Relaxed structures from a DFT study of OH adsorbed on bare NiSi(010), in the setting Pnma, whose b is the shortest axis

They can include metastable forms and reference structures, such as a clean host or a free molecule. Learned potentials proposed many of the starting structures, and made any amorphous part.

A slab (HNi40OSi40), relaxed in r2SCAN+rVV10 with the first 32 atoms held:
82
Lattice="10.1792 0 0 0 11.0949 0 0 0 24" pbc="T T F"
Si 4.181 0.468 5
Si 9.271 0.468 5
Si 1.636 2.305 5
Si 6.726 2.305 5
Ni 5.048 3.819 5
Ni 10.138 3.819 5
Ni 2.503 4.502 5
Ni 7.593 4.502 5
Si 4.181 6.016 5
Si 9.271 6.016 5
Si 1.636 7.853 5
Si 6.726 7.853 5
Ni 5.048 9.367 5
Ni 10.138 9.367 5
Ni 2.503 10.049 5
Ni 7.593 10.049 5
Ni 2.586 1.046 6.674
Ni 7.676 1.046 6.674
Ni 0.041 1.728 6.674
Ni 5.131 1.728 6.674
Si 3.453 3.242 6.674
Si 8.543 3.242 6.674
Si 0.908 5.079 6.674
Si 5.998 5.079 6.674
Ni 2.586 6.593 6.674
Ni 7.676 6.593 6.674
Ni 0.041 7.276 6.674
Ni 5.131 7.276 6.674
Si 3.453 8.79 6.674
Si 8.543 8.79 6.674
Si 0.908 10.627 6.674
Si 5.998 10.627 6.674
Si 4.182 0.309 8.203
Si 9.267 0.301 8.194
Si 1.639 2.471 8.204
Si 6.722 2.461 8.2
Ni 5.016 3.915 8.352
Ni 10.106 3.926 8.379
Ni 2.481 4.598 8.382
Ni 7.574 4.593 8.378
Si 4.164 6.116 8.424
Si 9.248 6.111 8.409
Si 6.717 7.746 8.439
Si 1.627 7.76 8.415
Ni 5.031 9.273 8.368
Ni 10.12 9.275 8.368
Ni 2.474 9.956 8.355
Ni 7.559 9.95 8.351
Ni 2.586 1.062 9.646
Ni 7.671 1.053 9.64
Ni 0.042 1.702 9.622
Ni 5.13 1.708 9.647
Si 8.518 3.148 9.906
Si 3.432 3.164 9.918
Si 0.882 10.706 9.919
Si 5.969 10.694 9.921
Si 0.89 5.039 10.196
Si 6.034 5.022 10.162
Ni 2.535 6.648 10.241
Ni 5.091 7.227 10.241
Ni 10.177 7.241 10.18
Si 3.498 8.873 10.168
Si 8.57 8.866 10.162
Ni 7.654 6.647 10.286
Ni 5.026 3.397 11.509
Ni 10.082 3.385 11.496
Ni 2.47 10.488 11.526
Ni 7.554 10.48 11.528
Si 4.282 0.855 11.602
Si 9.354 0.878 11.591
Si 1.713 1.928 11.587
Si 6.822 1.911 11.602
Ni 7.526 4.14 11.577
Ni 2.416 4.155 11.584
Si 4.126 5.563 11.614
Si 1.576 8.324 11.59
Si 6.687 8.295 11.647
Ni 4.981 9.722 11.62
Ni 10.053 9.744 11.606
Si 9.219 5.634 11.765
O 9.539 6.273 13.258
H 9.799 5.639 13.932

A slab (HNi40OSi40), relaxed in rev-vdW-DF2 with the first 32 atoms held:
82
Lattice="10.2708 0 0 0 11.1947 0 0 0 24.216" pbc="T T F"
Si 4.219 0.472 5.045
Si 9.354 0.472 5.045
Si 1.651 2.326 5.045
Si 6.787 2.326 5.045
Ni 5.093 3.853 5.045
Ni 10.229 3.853 5.045
Ni 2.526 4.543 5.045
Ni 7.661 4.543 5.045
Si 4.219 6.07 5.045
Si 9.354 6.07 5.045
Si 1.651 7.924 5.045
Si 6.787 7.924 5.045
Ni 5.093 9.451 5.045
Ni 10.229 9.451 5.045
Ni 2.526 10.139 5.045
Ni 7.661 10.139 5.045
Ni 2.609 1.055 6.734
Ni 7.745 1.055 6.734
Ni 0.041 1.744 6.734
Ni 5.177 1.744 6.734
Si 3.484 3.271 6.734
Si 8.62 3.271 6.734
Si 0.916 5.125 6.734
Si 6.052 5.125 6.734
Ni 2.609 6.652 6.734
Ni 7.745 6.652 6.734
Ni 0.041 7.341 6.734
Ni 5.177 7.341 6.734
Si 3.484 8.869 6.734
Si 8.62 8.869 6.734
Si 0.916 10.723 6.734
Si 6.052 10.723 6.734
Si 4.209 5.922 8.29
Si 9.339 5.935 8.288
Si 1.636 8.072 8.28
Si 6.778 8.064 8.289
Ni 5.068 3.767 8.447
Ni 10.207 3.773 8.446
Ni 7.629 4.452 8.421
Ni 5.066 9.539 8.418
Ni 10.196 9.546 8.419
Ni 2.505 10.221 8.435
Ni 7.641 10.223 8.436
Si 4.194 0.561 8.483
Si 9.329 0.575 8.505
Si 1.613 2.234 8.48
Si 6.753 2.232 8.491
Ni 2.494 4.439 8.45
Ni 2.609 6.684 9.746
Ni 7.742 6.679 9.772
Ni 0.035 7.332 9.764
Ni 5.176 7.318 9.765
Si 0.899 5.214 9.99
Si 6.041 5.191 10.004
Si 3.477 8.802 10
Si 8.605 8.814 10.008
Si 8.656 3.325 10.234
Si 6.087 10.644 10.238
Si 0.942 10.652 10.236
Ni 2.565 1.089 10.255
Ni 7.701 1.1 10.304
Ni 0.019 1.694 10.348
Ni 5.125 1.691 10.308
Si 3.473 3.31 10.274
Ni 2.466 4.944 11.601
Ni 7.642 4.92 11.611
Ni 5.062 9.049 11.633
Ni 10.193 9.066 11.637
Si 4.168 0.039 11.716
Si 6.732 2.74 11.722
Ni 5.015 4.174 11.678
Ni 10.165 4.194 11.667
Si 4.296 6.404 11.705
Si 9.448 6.422 11.726
Si 1.743 7.576 11.711
Si 6.894 7.592 11.723
Ni 2.456 9.803 11.688
Ni 7.599 9.822 11.703
Si 9.31 0.072 11.755
Si 1.594 2.692 11.863
O 1.925 2.149 13.398
H 1.99 1.185 13.521

A slab (HNi40OSi40), relaxed in vdW-DF2 with the first 32 atoms held:
82
Lattice="10.5823 0 0 0 11.5342 0 0 0 24.9504" pbc="T T F"
Si 4.347 0.486 5.198
Si 9.638 0.486 5.198
Si 1.701 2.396 5.198
Si 6.992 2.396 5.198
Ni 5.248 3.97 5.198
Ni 10.54 3.97 5.198
Ni 2.602 4.68 5.198
Ni 7.894 4.68 5.198
Si 4.347 6.254 5.198
Si 9.638 6.254 5.198
Si 1.701 8.164 5.198
Si 6.992 8.164 5.198
Ni 5.248 9.738 5.198
Ni 10.54 9.738 5.198
Ni 2.602 10.447 5.198
Ni 7.894 10.447 5.198
Ni 2.688 1.087 6.938
Ni 7.98 1.087 6.938
Ni 0.043 1.796 6.938
Ni 5.334 1.796 6.938
Si 3.59 3.37 6.938
Si 8.881 3.37 6.938
Si 0.944 5.28 6.938
Si 6.236 5.28 6.938
Ni 2.688 6.854 6.938
Ni 7.98 6.854 6.938
Ni 0.043 7.564 6.938
Ni 5.334 7.564 6.938
Si 3.59 9.138 6.938
Si 8.881 9.138 6.938
Si 0.944 11.048 6.938
Si 6.236 11.048 6.938
Si 4.309 0.472 8.65
Si 6.958 2.408 8.647
Si 4.311 6.214 8.637
Si 9.597 6.231 8.633
Si 1.664 8.203 8.628
Si 6.959 8.201 8.63
Si 9.619 0.489 8.68
Si 1.654 2.399 8.661
Ni 5.251 3.985 8.656
Ni 10.543 3.99 8.671
Ni 2.604 4.628 8.705
Ni 7.895 4.644 8.653
Ni 5.251 9.772 8.658
Ni 10.541 9.782 8.663
Ni 2.605 10.427 8.665
Ni 7.9 10.434 8.656
Ni 2.654 6.911 10.338
Ni 7.943 6.912 10.339
Ni 5.308 7.506 10.344
Ni 10.581 7.546 10.337
Ni 2.65 1.138 10.402
Ni 7.948 1.135 10.385
Ni 5.309 1.737 10.392
Si 3.619 3.297 10.431
Si 8.898 3.317 10.395
Si 6.26 5.323 10.371
Si 0.923 5.379 10.352
Si 3.617 9.076 10.368
Si 8.889 9.108 10.379
Si 0.962 11.086 10.415
Si 6.272 11.076 10.401
Ni 0.026 1.738 10.499
Ni 2.548 4.705 11.82
Ni 5.232 4.018 11.917
Ni 10.484 4.073 11.883
Ni 7.882 4.681 11.898
Ni 5.244 9.711 11.904
Ni 10.504 9.748 11.932
Ni 2.589 10.381 11.899
Ni 7.861 10.388 11.944
Si 4.341 0.296 12.01
Si 4.317 6.149 12.033
Si 1.678 8.263 12.046
Si 9.577 0.347 12.097
Si 6.979 2.537 12.072
Si 1.642 2.574 12.145
Si 9.604 6.21 12.08
Si 6.996 8.234 12.07
O 1.9 2.002 13.7
H 1.9 1.045 13.861

A slab (HNi40OSi40), relaxed in RPBE with the first 32 atoms held:
82
Lattice="10.3644 0 0 0 11.2968 0 0 0 24.4368" pbc="T T F"
Si 4.257 0.476 5.091
Si 9.44 0.476 5.091
Si 1.666 2.347 5.091
Si 6.848 2.347 5.091
Ni 5.14 3.889 5.091
Ni 10.322 3.889 5.091
Ni 2.549 4.584 5.091
Ni 7.731 4.584 5.091
Si 4.257 6.125 5.091
Si 9.44 6.125 5.091
Si 1.666 7.996 5.091
Si 6.848 7.996 5.091
Ni 5.14 9.537 5.091
Ni 10.322 9.537 5.091
Ni 2.549 10.232 5.091
Ni 7.731 10.232 5.091
Ni 2.633 1.065 6.795
Ni 7.816 1.065 6.795
Ni 0.042 1.759 6.795
Ni 5.224 1.759 6.795
Si 3.516 3.301 6.795
Si 8.699 3.301 6.795
Si 0.924 5.171 6.795
Si 6.107 5.171 6.795
Ni 2.633 6.713 6.795
Ni 7.816 6.713 6.795
Ni 0.042 7.408 6.795
Ni 5.224 7.408 6.795
Si 3.516 8.95 6.795
Si 8.699 8.95 6.795
Si 0.924 10.82 6.795
Si 6.107 10.82 6.795
Si 4.252 5.928 8.329
Si 9.434 5.94 8.328
Si 1.66 8.189 8.323
Si 6.847 8.186 8.327
Ni 5.113 3.775 8.542
Ni 10.3 3.78 8.531
Ni 2.509 4.454 8.534
Ni 7.693 4.466 8.512
Ni 5.105 9.652 8.505
Ni 10.283 9.655 8.505
Ni 2.526 10.34 8.525
Ni 7.712 10.344 8.525
Si 4.242 0.587 8.569
Si 9.43 0.6 8.594
Si 1.641 2.232 8.569
Si 6.828 2.232 8.577
Ni 2.628 6.741 9.751
Ni 7.808 6.74 9.764
Ni 0.032 7.394 9.764
Ni 5.217 7.388 9.759
Si 0.896 5.27 10.069
Si 6.079 5.261 10.077
Si 3.49 8.863 10.076
Si 8.668 8.873 10.082
Ni 2.585 1.104 10.391
Ni 7.77 1.117 10.432
Ni 5.164 1.699 10.436
Si 3.494 3.35 10.398
Si 8.758 3.37 10.362
Si 0.961 10.733 10.359
Si 6.157 10.726 10.363
Ni 0.019 1.701 10.481
Ni 2.487 5.064 11.704
Ni 7.71 5.05 11.698
Ni 5.106 9.047 11.724
Ni 10.284 9.065 11.727
Si 6.784 2.844 11.766
Ni 5.049 4.279 11.792
Ni 10.262 4.293 11.8
Si 4.342 6.543 11.763
Si 9.547 6.553 11.785
Si 1.762 7.559 11.779
Si 6.96 7.571 11.782
Ni 2.471 9.816 11.817
Ni 7.663 9.833 11.829
Si 4.197 11.259 11.776
Si 9.386 11.293 11.82
Si 1.609 2.766 11.987
O 1.94 2.259 13.551
H 2.039 1.3 13.665
